Relaxed point defects in WGe2 (I4/mmm)

Each is one defect in a periodic cell, named by the atoms that it adds and removes. Nearby atoms may have rearranged, and its site needn't be the most stable one. Unless it was free, the lattice is the bulk crystal's, which may come from another functional.

P in place of one W atom (Ge32PW15), relaxed in r2SCAN:
48
Lattice="6.6466 6.6466 0 -6.6466 6.6466 0 0 -6.6466 8.1793" pbc="T T T"
W -0.015 6.649 0.002
P -5.971 6.649 0.352
Ge -1.69 1.67 1.278
Ge -1.686 4.983 1.332
Ge 1.652 4.994 1.324
Ge 4.956 4.983 1.278
Ge -1.686 8.316 1.331
Ge 1.652 8.306 1.324
Ge 1.699 1.824 1.397
Ge -4.948 4.828 1.395
Ge 3.31 6.65 2.749
Ge 0.012 0.003 2.828
Ge -3.296 3.282 2.769
Ge -0.023 3.336 2.753
Ge 3.351 3.37 2.769
Ge -3.336 6.649 2.758
Ge -0.014 6.649 2.783
Ge -0.022 9.963 2.753
W -1.666 1.651 4.067
W 1.667 1.68 4.084
W 4.96 1.668 4.074
W -4.98 4.972 4.085
W -1.686 4.984 4.075
W 1.648 4.979 4.087
W 4.98 5 4.068
W 1.648 8.32 4.087
Ge -0.024 -3.307 5.397
Ge -3.355 0.003 5.398
Ge 0.002 0.003 5.426
Ge 3.315 0.003 5.405
Ge -3.306 3.35 5.427
Ge -0.024 3.313 5.397
Ge 3.34 3.303 5.427
Ge -0.029 6.649 5.411
Ge -1.697 -1.656 6.833
Ge 1.663 -1.663 6.832
Ge -4.982 1.748 6.8
Ge -1.697 1.662 6.833
Ge 1.662 1.669 6.832
Ge 1.665 4.904 6.8
Ge 5.019 1.623 6.875
Ge -1.627 5.03 6.875
W -0.047 -3.28 8.155
W 3.291 -3.328 8.178
W -3.348 0.003 8.151
W 3.317 0.004 8.165
W -0.047 3.286 8.155
W 3.292 3.334 8.177

P in place of one Ge atom (Ge31PW16), relaxed in r2SCAN:
48
Lattice="6.6466 6.6466 0 -6.6466 6.6466 0 0 -6.6466 8.1793" pbc="T T T"
W 0.005 0.003 0.045
W -3.318 3.326 0.001
W 0.005 6.649 0.012
W -3.318 9.973 0.001
Ge -1.657 1.665 1.331
Ge 1.667 1.665 1.331
Ge -4.979 4.987 1.331
Ge -1.657 4.987 1.325
Ge 1.668 4.987 1.325
Ge 4.99 4.987 1.331
Ge -1.657 8.312 1.325
Ge 1.668 8.312 1.325
P 0.005 0.003 2.843
Ge -3.318 3.326 2.769
Ge 0.005 3.333 2.755
Ge 3.329 3.326 2.768
Ge -3.311 6.65 2.755
Ge 0.005 6.65 2.767
Ge 3.321 6.65 2.755
Ge 0.005 9.966 2.755
W -1.62 -1.622 4.06
W 1.629 -1.621 4.059
W -1.619 1.627 4.059
W 1.63 1.628 4.06
W -4.974 1.67 4.094
W 4.985 1.67 4.094
W -1.662 4.982 4.094
W 1.672 4.983 4.094
Ge 0.005 -3.318 5.413
Ge -3.316 0.003 5.413
Ge 3.326 0.003 5.413
Ge -3.318 3.326 5.416
Ge 0.005 3.324 5.413
Ge 3.328 3.326 5.416
Ge 0.005 6.649 5.425
Ge 0.005 0.003 5.461
Ge -1.66 -1.663 6.854
Ge 1.671 -1.663 6.854
Ge -4.984 1.661 6.859
Ge -1.66 1.669 6.854
Ge 1.671 1.669 6.854
Ge 4.994 1.661 6.859
Ge -1.653 4.992 6.859
Ge 1.663 4.992 6.859
W 0.006 -3.323 8.176
W -3.32 0.003 8.176
W 3.33 0.003 8.176
W 0.006 3.328 8.176
